Relaxed surfaces of ReNi23Si8 (P4/mmm)

Miller indices refer to the conventional cell with roughly a = 6.9 Å, c = 7.0 Å. A slab's termination, or an adsorbate's site, needn't be the most stable one. Unless it was free, the lattice is the bulk crystal's, which may come from another functional.

A (111) slab (46 Ni, 2 Re and 16 Si atoms), relaxed in RPBE with the first 32 atoms held:
64
Lattice="10.0297 0 0 5.0149 8.7242 0 0 0 20.7305" pbc="T T F"
Si 2.577 0.064 6.025
Ni 5.015 0.076 6.04
Si 7.453 0.064 6.025
Ni 3.775 2.242 6.047
Ni 6.255 2.242 6.047
Ni 8.781 2.268 6.013
Ni 11.278 2.268 6.013
Ni 7.507 4.45 6.039
Ni 12.552 4.45 6.039
Ni 6.289 6.611 6.019
Ni 13.77 6.611 6.019
Re 10.03 0.083 6.097
Si 5.015 4.447 6.056
Si 10.03 4.416 6.067
Ni 8.765 6.587 6.051
Ni 11.295 6.587 6.051
Si 5.015 1.485 8.026
Ni 3.748 3.72 8.04
Ni 6.282 3.72 8.04
Ni 2.507 1.518 8.071
Ni 7.522 1.518 8.071
Si 10.03 1.55 8.117
Ni 8.777 3.7 8.071
Ni 11.283 3.7 8.071
Ni 5.015 5.88 8.071
Si 7.531 5.88 8.071
Ni 10.03 5.88 8.071
Si 12.529 5.88 8.071
Ni 6.282 8.039 8.102
Ni 13.778 8.039 8.102
Ni 8.777 8.059 8.072
Ni 11.283 8.059 8.072
Ni 1.253 0.778 10.113
Ni 3.761 0.759 10.106
Ni 6.269 0.759 10.106
Ni 8.777 0.778 10.113
Si 2.445 2.962 10.128
Si 7.584 2.962 10.128
Ni 10.03 2.954 10.108
Ni 8.774 5.148 10.105
Ni 11.286 5.148 10.105
Ni 3.747 5.198 10.082
Ni 6.282 5.198 10.082
Ni 7.538 7.322 10.129
Si 10.03 7.324 10.144
Ni 12.522 7.322 10.129
Re 5.015 2.988 10.172
Si 5.015 7.324 10.16
Si 2.514 0.046 12.11
Si 7.516 0.046 12.11
Ni 10.03 0.051 12.139
Ni 8.758 2.248 12.136
Ni 11.302 2.248 12.136
Ni 2.551 4.379 12.111
Ni 7.478 4.379 12.111
Si 10.03 4.404 12.103
Ni 8.787 6.56 12.147
Ni 11.273 6.56 12.147
Ni 3.762 2.196 12.2
Ni 6.268 2.196 12.2
Si 5.015 4.536 12.219
Ni 6.261 6.63 12.155
Ni 13.799 6.63 12.155
Ni 10.03 8.706 12.164

A (111) slab with N added as an adsorbate (1 N, 46 Ni, 2 Re and 16 Si atoms), relaxed in RPBE with the first 32 atoms held:
65
Lattice="10.0297 0 0 5.0149 8.7242 0 0 0 20.7305" pbc="T T F"
Ni 3.764 2.225 6.045
Ni 6.265 2.225 6.045
Si 5.015 4.505 6.021
Si 2.509 0.044 6.11
Ni 5.015 0 6.057
Si 7.52 0.044 6.11
Ni 10.03 0.039 6.09
Ni 8.757 2.239 6.086
Ni 11.303 2.239 6.086
Ni 2.525 4.385 6.099
Ni 7.505 4.385 6.099
Si 10.03 4.408 6.116
Ni 6.258 6.621 6.077
Ni 8.788 6.582 6.09
Ni 11.272 6.582 6.09
Ni 13.801 6.621 6.077
Ni 3.748 0.741 8.098
Ni 6.282 0.741 8.098
Ni 1.253 0.777 8.106
Ni 8.777 0.777 8.106
Si 2.452 2.959 8.107
Re 5.015 2.959 8.107
Si 7.578 2.959 8.107
Ni 10.03 2.959 8.107
Ni 8.777 5.141 8.109
Ni 11.283 5.141 8.109
Ni 3.748 5.176 8.117
Ni 6.282 5.176 8.117
Si 5.015 7.326 8.101
Ni 7.522 7.321 8.107
Si 10.03 7.316 8.114
Ni 12.537 7.321 8.107
Si 10.03 1.542 10.126
Ni 10.03 5.895 10.12
Ni 6.288 8.059 10.134
Ni 8.791 8.052 10.125
Ni 11.268 8.052 10.125
Ni 13.771 8.059 10.134
Ni 2.479 1.523 10.18
Si 5.015 1.477 10.234
Ni 7.551 1.523 10.18
Ni 3.746 3.719 10.174
Ni 6.283 3.719 10.174
Ni 8.78 3.682 10.167
Ni 11.279 3.682 10.167
Ni 5.015 5.908 10.164
Si 7.52 5.881 10.159
Si 12.539 5.881 10.159
Si 2.618 0 12.122
Si 7.411 0 12.122
Si 10.03 4.513 12.108
Ni 5.015 0.06 12.183
Re 10.03 0.056 12.23
Ni 3.774 2.23 12.184
Ni 6.256 2.23 12.184
Si 5.015 4.438 12.166
Ni 7.492 4.441 12.179
Ni 12.568 4.441 12.179
Ni 6.293 6.577 12.228
Ni 8.763 6.579 12.155
Ni 11.296 6.579 12.155
Ni 13.766 6.577 12.228
Ni 8.782 2.355 12.343
Ni 11.278 2.355 12.343
N 10.03 1.444 13.404

A (111) slab with N added as an adsorbate (1 N, 46 Ni, 2 Re and 16 Si atoms), relaxed in RPBE with the first 32 atoms held:
65
Lattice="10.0297 0 0 5.0149 8.7242 0 0 0 20.7305" pbc="T T F"
Ni 3.764 2.225 6.045
Ni 6.265 2.225 6.045
Si 5.015 4.505 6.021
Si 2.509 0.044 6.11
Ni 5.015 0 6.057
Si 7.52 0.044 6.11
Ni 10.03 0.039 6.09
Ni 8.757 2.239 6.086
Ni 11.303 2.239 6.086
Ni 2.525 4.385 6.099
Ni 7.505 4.385 6.099
Si 10.03 4.408 6.116
Ni 6.258 6.621 6.077
Ni 8.788 6.582 6.09
Ni 11.272 6.582 6.09
Ni 13.801 6.621 6.077
Ni 3.748 0.741 8.098
Ni 6.282 0.741 8.098
Ni 1.253 0.777 8.106
Ni 8.777 0.777 8.106
Si 2.452 2.959 8.107
Re 5.015 2.959 8.107
Si 7.578 2.959 8.107
Ni 10.03 2.959 8.107
Ni 8.777 5.141 8.109
Ni 11.283 5.141 8.109
Ni 3.748 5.176 8.117
Ni 6.282 5.176 8.117
Si 5.015 7.326 8.101
Ni 7.522 7.321 8.107
Si 10.03 7.316 8.114
Ni 12.537 7.321 8.107
Ni 2.544 1.543 10.11
Ni 7.485 1.543 10.11
Si 10.03 1.57 10.098
Ni 8.771 3.69 10.131
Ni 11.288 3.69 10.131
Ni 10.03 5.876 10.143
Ni 8.781 8.043 10.139
Ni 11.278 8.043 10.139
Si 5.015 1.466 10.227
Ni 3.749 3.744 10.179
Ni 6.281 3.744 10.179
Ni 5.015 5.929 10.171
Si 7.514 5.894 10.196
Si 12.546 5.894 10.196
Ni 6.27 8.089 10.198
Ni 13.79 8.089 10.198
Si 2.604 0.113 12.133
Si 7.426 0.113 12.133
Si 10.03 4.39 12.127
Ni 5.015 0.066 12.195
Ni 3.773 2.239 12.175
Ni 6.257 2.239 12.175
Ni 8.799 2.193 12.153
Ni 11.26 2.193 12.153
Si 5.015 4.329 12.166
Ni 7.565 4.399 12.172
Ni 12.495 4.399 12.172
Ni 8.748 6.589 12.165
Ni 11.311 6.589 12.165
Ni 3.778 6.439 12.381
Ni 6.252 6.439 12.381
Re 5.015 8.686 12.363
N 5.015 7.349 13.571

A (111) slab with N added as an adsorbate (1 N, 46 Ni, 2 Re and 16 Si atoms), relaxed in RPBE with the first 32 atoms held:
65
Lattice="10.0297 0 0 5.0149 8.7242 0 0 0 20.7305" pbc="T T F"
Ni 3.764 2.225 6.045
Ni 6.265 2.225 6.045
Si 5.015 4.505 6.021
Si 2.509 0.044 6.11
Ni 5.015 0 6.057
Si 7.52 0.044 6.11
Ni 10.03 0.039 6.09
Ni 8.757 2.239 6.086
Ni 11.303 2.239 6.086
Ni 2.525 4.385 6.099
Ni 7.505 4.385 6.099
Si 10.03 4.408 6.116
Ni 6.258 6.621 6.077
Ni 8.788 6.582 6.09
Ni 11.272 6.582 6.09
Ni 13.801 6.621 6.077
Ni 3.748 0.741 8.098
Ni 6.282 0.741 8.098
Ni 1.253 0.777 8.106
Ni 8.777 0.777 8.106
Si 2.452 2.959 8.107
Re 5.015 2.959 8.107
Si 7.578 2.959 8.107
Ni 10.03 2.959 8.107
Ni 8.777 5.141 8.109
Ni 11.283 5.141 8.109
Ni 3.748 5.176 8.117
Ni 6.282 5.176 8.117
Si 5.015 7.326 8.101
Ni 7.522 7.321 8.107
Si 10.03 7.316 8.114
Ni 12.537 7.321 8.107
Ni 2.551 1.546 10.112
Ni 7.478 1.546 10.112
Si 10.03 1.538 10.135
Ni 8.771 3.69 10.142
Ni 11.289 3.69 10.142
Ni 10.03 5.881 10.136
Ni 5.015 5.957 10.118
Ni 8.775 8.047 10.144
Ni 11.285 8.047 10.145
Si 5.015 1.472 10.229
Ni 3.75 3.761 10.19
Ni 6.28 3.761 10.191
Si 7.529 5.893 10.16
Si 12.531 5.893 10.16
Ni 6.258 8.12 10.19
Ni 13.803 8.121 10.19
Ni 8.803 2.151 12.14
Ni 11.256 2.152 12.14
Si 10.03 4.391 12.126
Si 2.575 0.065 12.156
Ni 5.015 0.071 12.19
Si 7.455 0.065 12.156
Ni 3.771 2.243 12.173
Ni 6.259 2.243 12.174
Si 5.015 4.409 12.16
Ni 7.569 4.404 12.19
Ni 12.492 4.405 12.189
Ni 6.283 6.532 12.169
Ni 13.776 6.533 12.169
Ni 8.764 6.586 12.159
Ni 11.296 6.586 12.159
Re 5.016 8.695 12.761
N 5.016 8.498 14.432

A (111) slab with O added as an adsorbate (46 Ni, 1 O, 2 Re and 16 Si atoms), relaxed in RPBE with the first 32 atoms held:
65
Lattice="10.0297 0 0 5.0149 8.7242 0 0 0 20.7305" pbc="T T F"
Ni 3.764 2.225 6.045
Ni 6.265 2.225 6.045
Si 5.015 4.505 6.021
Si 2.509 0.044 6.11
Ni 5.015 0 6.057
Si 7.52 0.044 6.11
Ni 10.03 0.039 6.09
Ni 8.757 2.239 6.086
Ni 11.303 2.239 6.086
Ni 2.525 4.385 6.099
Ni 7.505 4.385 6.099
Si 10.03 4.408 6.116
Ni 6.258 6.621 6.077
Ni 8.788 6.582 6.09
Ni 11.272 6.582 6.09
Ni 13.801 6.621 6.077
Ni 3.748 0.741 8.098
Ni 6.282 0.741 8.098
Ni 1.253 0.777 8.106
Ni 8.777 0.777 8.106
Si 2.452 2.959 8.107
Re 5.015 2.959 8.107
Si 7.578 2.959 8.107
Ni 10.03 2.959 8.107
Ni 8.777 5.141 8.109
Ni 11.283 5.141 8.109
Ni 3.748 5.176 8.117
Ni 6.282 5.176 8.117
Si 5.015 7.326 8.101
Ni 7.522 7.321 8.107
Si 10.03 7.316 8.114
Ni 12.537 7.321 8.107
Si 10.03 1.53 10.135
Ni 2.566 1.554 10.105
Ni 7.464 1.554 10.105
Ni 8.771 3.685 10.146
Ni 11.288 3.685 10.147
Ni 10.03 5.879 10.139
Ni 5.015 5.974 10.106
Ni 8.773 8.045 10.142
Ni 11.286 8.045 10.142
Si 5.015 1.47 10.228
Ni 3.755 3.773 10.195
Ni 6.275 3.773 10.195
Si 7.532 5.892 10.154
Si 12.528 5.892 10.154
Ni 6.249 8.151 10.215
Ni 13.81 8.151 10.215
Ni 8.812 2.122 12.132
Ni 11.248 2.122 12.132
Si 10.03 4.401 12.125
Si 2.564 0.062 12.155
Ni 5.015 0.073 12.182
Si 7.466 0.063 12.155
Ni 3.771 2.245 12.169
Ni 6.259 2.245 12.169
Si 5.015 4.419 12.172
Ni 7.567 4.411 12.194
Ni 12.492 4.411 12.194
Ni 6.273 6.544 12.158
Ni 13.787 6.543 12.158
Ni 8.758 6.594 12.157
Ni 11.301 6.594 12.157
Re 5.015 8.697 12.824
O 5.015 8.594 14.52

A (111) slab with O added as an adsorbate (46 Ni, 1 O, 2 Re and 16 Si atoms), relaxed in RPBE with the first 32 atoms held:
65
Lattice="10.0297 0 0 5.0149 8.7242 0 0 0 20.7305" pbc="T T F"
Ni 3.764 2.225 6.045
Ni 6.265 2.225 6.045
Si 5.015 4.505 6.021
Si 2.509 0.044 6.11
Ni 5.015 0 6.057
Si 7.52 0.044 6.11
Ni 10.03 0.039 6.09
Ni 8.757 2.239 6.086
Ni 11.303 2.239 6.086
Ni 2.525 4.385 6.099
Ni 7.505 4.385 6.099
Si 10.03 4.408 6.116
Ni 6.258 6.621 6.077
Ni 8.788 6.582 6.09
Ni 11.272 6.582 6.09
Ni 13.801 6.621 6.077
Ni 3.748 0.741 8.098
Ni 6.282 0.741 8.098
Ni 1.253 0.777 8.106
Ni 8.777 0.777 8.106
Si 2.452 2.959 8.107
Re 5.015 2.959 8.107
Si 7.578 2.959 8.107
Ni 10.03 2.959 8.107
Ni 8.777 5.141 8.109
Ni 11.283 5.141 8.109
Ni 3.748 5.176 8.117
Ni 6.282 5.176 8.117
Si 5.015 7.326 8.101
Ni 7.522 7.321 8.107
Si 10.03 7.316 8.114
Ni 12.537 7.321 8.107
Si 10.024 1.545 10.138
Ni 10.02 5.892 10.122
Ni 6.293 8.044 10.135
Ni 11.277 8.043 10.126
Ni 8.793 8.056 10.123
Ni 2.459 1.517 10.178
Si 4.994 1.476 10.229
Ni 7.5 1.534 10.156
Ni 3.757 3.707 10.18
Ni 8.798 3.656 10.181
Ni 11.298 3.703 10.155
Ni 6.292 3.755 10.176
Ni 4.981 5.917 10.156
Si 7.527 5.878 10.159
Si 12.536 5.89 10.162
Ni 13.791 8.104 10.157
Si 7.409 0.03 12.122
Si 10.029 4.514 12.117
Si 7.642 8.713 12.139
Re 0.082 0.021 12.232
Ni 5.019 0.065 12.177
Ni 3.719 2.212 12.185
Ni 6.187 2.269 12.167
Si 5.004 4.442 12.169
Ni 7.547 4.408 12.185
Ni 12.583 4.463 12.173
Ni 6.278 6.525 12.209
Ni 8.754 6.584 12.159
Ni 11.288 6.585 12.159
Ni 13.763 6.641 12.228
Ni 8.688 2.179 12.3
Ni 11.205 2.406 12.274
O 10.044 1.415 13.496

A (111) slab (46 Ni, 2 Re and 16 Si atoms), relaxed in RPBE with the first 32 atoms held:
64
Lattice="10.0297 0 0 5.0149 8.7242 0 0 0 20.7305" pbc="T T F"
Ni 3.764 2.225 6.045
Ni 6.265 2.225 6.045
Si 5.015 4.505 6.021
Si 2.509 0.044 6.11
Ni 5.015 0 6.057
Si 7.52 0.044 6.11
Ni 10.03 0.039 6.09
Ni 8.757 2.239 6.086
Ni 11.303 2.239 6.086
Ni 2.525 4.385 6.099
Ni 7.505 4.385 6.099
Si 10.03 4.408 6.116
Ni 6.258 6.621 6.077
Ni 8.788 6.582 6.09
Ni 11.272 6.582 6.09
Ni 13.801 6.621 6.077
Ni 3.748 0.741 8.098
Ni 6.282 0.741 8.098
Ni 1.253 0.777 8.106
Ni 8.777 0.777 8.106
Si 2.452 2.959 8.107
Re 5.015 2.959 8.107
Si 7.578 2.959 8.107
Ni 10.03 2.959 8.107
Ni 8.777 5.141 8.109
Ni 11.283 5.141 8.109
Ni 3.748 5.176 8.117
Ni 6.282 5.176 8.117
Si 5.015 7.326 8.101
Ni 7.522 7.321 8.107
Si 10.03 7.316 8.114
Ni 12.537 7.321 8.107
Ni 2.511 1.524 10.143
Ni 7.519 1.524 10.143
Si 10.03 1.581 10.114
Ni 10.03 5.892 10.144
Ni 6.285 8.048 10.12
Ni 13.774 8.048 10.12
Si 5.015 1.474 10.239
Ni 3.747 3.729 10.18
Ni 6.283 3.729 10.18
Ni 8.77 3.7 10.155
Ni 11.29 3.7 10.155
Ni 5.015 5.901 10.161
Si 7.528 5.884 10.171
Si 12.532 5.884 10.171
Ni 8.779 8.054 10.151
Ni 11.28 8.054 10.151
Re 10.03 0.081 12.119
Si 2.578 0.069 12.201
Ni 5.015 0.073 12.195
Si 7.451 0.069 12.201
Ni 3.774 2.247 12.179
Ni 6.256 2.247 12.179
Ni 8.78 2.264 12.209
Ni 11.279 2.264 12.209
Si 10.03 4.416 12.155
Si 5.015 4.45 12.171
Ni 7.51 4.45 12.188
Ni 12.549 4.45 12.188
Ni 6.29 6.614 12.214
Ni 8.767 6.588 12.18
Ni 11.292 6.588 12.18
Ni 13.77 6.614 12.214
